Relaxed structures from a DFT study of the aqueous equilibrium [Au(OH)(H2O)3]²⁺ ⇌ [Au(OH)2(H2O)2]⁺ + H⁺

They can include metastable forms and fragments. Learned potentials proposed many of the starting structures.

A dissolved species (1 Au, 7 H and 4 O atoms, charge +2, singlet), relaxed in B3LYP-D4 in a continuum of water:
12
pbc="F F F"
Au 0.144 -0.097 -0.184
O 0.842 0.102 1.761
O -0.374 -0.356 -2.033
O 0.599 1.831 -0.573
O -0.223 -2.055 0.152
H 1.046 1.026 2.003
H -1.288 -0.023 -2.112
H 0.547 2.008 -1.536
H -0.865 -2.197 0.88
H -0.613 -2.465 -0.649
H -0.026 2.451 -0.141
H 0.21 -0.226 2.431

A dissolved species (1 Au, 7 H and 4 O atoms, charge +2, singlet), relaxed in B3LYP-D4 in a continuum of water:
12
pbc="F F F"
Au -0.009 0.242 -0.031
O 0.084 1.62 1.329
O -0.098 -1.108 -1.607
O 1.919 0.615 -0.499
O -1.964 -0.05 0.379
H 0.245 1.16 2.174
H 0.46 -1.897 -1.461
H 2.295 1.286 0.11
H -2.299 0.654 0.975
H -1.001 -1.438 -1.783
H -2.119 -0.902 0.839
H 2.487 -0.181 -0.424

A dissolved species (1 Au, 7 H and 4 O atoms, charge +2, singlet), relaxed in B3LYP-D4 in a continuum of water:
12
pbc="F F F"
Au -0.105 0.187 -0.168
O -1.128 -0.636 1.439
O -1.072 -1.093 -1.396
O 0.792 1.535 1.037
O 0.729 1.017 -1.708
H 1.584 0.562 -1.832
H 1.387 2.123 0.524
H -0.926 -0.198 2.29
H -0.915 -2.029 -1.151
H 1.347 1.104 1.722
H -0.929 -1.585 1.566
H -0.765 -0.988 -2.322

A dissolved species (1 Au, 7 H and 4 O atoms, charge +2, singlet), relaxed in B3LYP-D4 in a continuum of water:
12
pbc="F F F"
Au -0.095 0.195 -0.153
O -1.138 -0.528 1.491
O -1.033 -1.149 -1.334
O 0.778 1.598 1.006
O 0.76 0.969 -1.71
H 1.589 0.47 -1.843
H 1.359 2.177 0.467
H -0.675 -0.378 2.339
H -0.763 -2.069 -1.128
H 1.344 1.2 1.701
H -1.313 -1.489 1.44
H -0.81 -0.996 -2.277

A dissolved species (1 Au, 7 H and 4 O atoms, charge +2, singlet), relaxed in B3LYP-D4 in a continuum of water:
12
pbc="F F F"
Au -0.105 0.18 -0.172
O -1.104 -0.696 1.422
O -1.088 -1.058 -1.43
O 0.801 1.494 1.065
O 0.704 1.051 -1.703
H 1.578 0.633 -1.825
H 1.382 2.108 0.567
H -1.018 -0.188 2.254
H -0.994 -2 -1.177
H 1.368 1.046 1.727
H -0.781 -1.598 1.616
H -0.742 -0.972 -2.344

A dissolved species with 12 outer waters (1 Au, 31 H and 16 O atoms, charge +2, singlet), relaxed in B3LYP-D4 in a continuum of water:
48
pbc="F F F"
Au -0.916 0.899 -1.142
O -2.086 0.77 0.532
O -1.582 -0.889 -1.797
O -0.295 2.682 -0.444
O 0.187 1.087 -2.767
H 0.945 0.454 -2.61
H 0.272 3.153 -1.146
H -1.505 0.502 1.337
H -0.871 -1.619 -1.524
H 0.31 2.509 0.386
H -2.787 0.05 0.413
H -1.6 -0.862 -2.815
O 1.054 3.629 -2.444
H 2.009 3.705 -2.29
H 0.915 2.72 -2.809
O 0.19 -2.534 -1.146
H 0.458 -2.389 -0.203
H -0.003 -3.498 -1.265
O -1.42 -0.493 -4.357
H -0.734 0.168 -4.104
H -0.949 -1.179 -4.855
O 1.04 -1.788 1.328
H 1.463 -2.452 1.894
H 1.76 -1.164 1.056
O -0.527 0.144 2.458
H -0.91 -0.045 3.352
H -0.008 -0.648 2.175
O 1.97 4.143 3.132
H 1.259 4.76 3.37
H 2.339 3.857 3.983
O -3.821 -1.103 -0.017
H -3.857 -1.846 0.605
H -3.283 -1.42 -0.767
O -0.32 -5.18 -1.497
H -1.257 -5.38 -1.649
H 0.135 -5.535 -2.278
O 2.117 -0.697 -2.145
H 2.403 -0.357 -1.267
H 1.537 -1.455 -1.924
O 1.136 2.098 1.557
H 0.559 1.48 2.071
H 1.419 2.828 2.165
O 2.735 0.164 0.436
H 3.656 0.21 0.733
H 2.279 0.945 0.835
O -1.592 -0.375 4.91
H -2.556 -0.266 4.931
H -1.265 0.221 5.603

A dissolved species with 12 outer waters (1 Au, 31 H and 16 O atoms, charge +2, singlet), relaxed in B3LYP-D4 in a continuum of water:
48
pbc="F F F"
Au 1.823 0.423 -1.288
O 0.017 1.367 -1.537
O 1.369 -0.716 -2.887
O 2.32 1.61 0.255
O 3.592 -0.419 -1.136
H 3.542 -1.034 -0.366
H 2.64 1.051 1.104
H -0.133 1.996 -0.769
H 0.642 -1.414 -2.638
H 1.509 2.141 0.542
H -0.783 0.72 -1.533
H 2.195 -1.22 -3.205
O -3.7 0.417 -3.562
H -4.196 1.24 -3.422
H -4.382 -0.256 -3.713
O 3.656 -1.789 -3.451
H 3.703 -2.753 -3.348
H 3.897 -1.412 -2.567
O -0.692 5.127 1.642
H -0.546 5.246 2.595
H -1.628 5.347 1.51
O -0.509 -2.314 -2.283
H -0.29 -2.886 -1.532
H -1.155 -1.643 -1.934
O -4.419 -2.579 1.6
H -4.289 -3.265 0.926
H -4.044 -2.959 2.41
O -3.25 -0.222 0.899
H -3.686 -1.074 1.161
H -3.91 0.473 1.046
O 3.076 0.334 2.261
H 3.205 -0.595 1.959
H 2.331 0.314 2.918
O 0 2.671 0.732
H -0.283 3.55 1.092
H -0.395 1.948 1.279
O 3.476 -2.118 1.071
H 2.755 -2.767 1.081
H 4.276 -2.62 1.293
O -2.006 -0.212 -1.533
H -2.657 0.023 -2.243
H -2.503 -0.213 -0.676
O 0.945 0.403 3.948
H 0.227 0.297 3.28
H 0.861 -0.36 4.539
O -0.73 0.278 1.788
H -1.671 0.074 1.558
H -0.203 -0.212 1.137

A dissolved species with 12 outer waters (1 Au, 31 H and 16 O atoms, charge +2, singlet), relaxed in B3LYP-D4 in a continuum of water:
48
pbc="F F F"
Au -0.463 0.375 -0.912
O -1.873 0.177 0.554
O -1.541 -0.93 -2.012
O 0.534 1.674 0.233
O 0.851 0.554 -2.364
H 1.727 0.289 -1.97
H 0.953 2.468 -0.28
H -1.635 0.716 1.384
H -1.393 -1.886 -1.673
H 1.282 1.159 0.736
H -1.876 -0.791 0.865
H -1.221 -0.916 -2.981
O -0.481 -0.689 -4.355
H -0.106 -1.508 -4.716
H 0.252 -0.255 -3.856
O -1.208 -3.325 -1.126
H -0.324 -3.687 -1.296
H -1.86 -3.965 -1.524
O 3.862 1.577 3.192
H 3.552 2.479 3.373
H 4.77 1.692 2.87
O 2.248 0.251 1.438
H 2.837 0.735 2.07
H 1.63 -0.304 1.986
O -3.389 1.755 4.37
H -4.011 2.414 4.022
H -3.179 2.066 5.265
O 0.339 -0.984 2.906
H -0.243 -1.566 2.376
H -0.192 -0.165 3.01
O 1.5 3.729 -0.921
H 2.457 3.798 -0.777
H 1.387 3.59 -1.9
O -3.074 -4.941 -2.174
H -2.976 -5.075 -3.131
H -3.08 -5.838 -1.802
O -1.659 -2.292 1.344
H -1.511 -2.804 0.51
H -2.412 -2.706 1.793
O -1.24 1.359 2.775
H -2.006 1.558 3.376
H -0.755 2.191 2.658
O 3.13 -0.273 -1.147
H 3.913 0.276 -1.302
H 2.909 -0.144 -0.196
O 0.962 3.026 -3.459
H 0.922 2.088 -3.139
H 1.691 3.05 -4.097
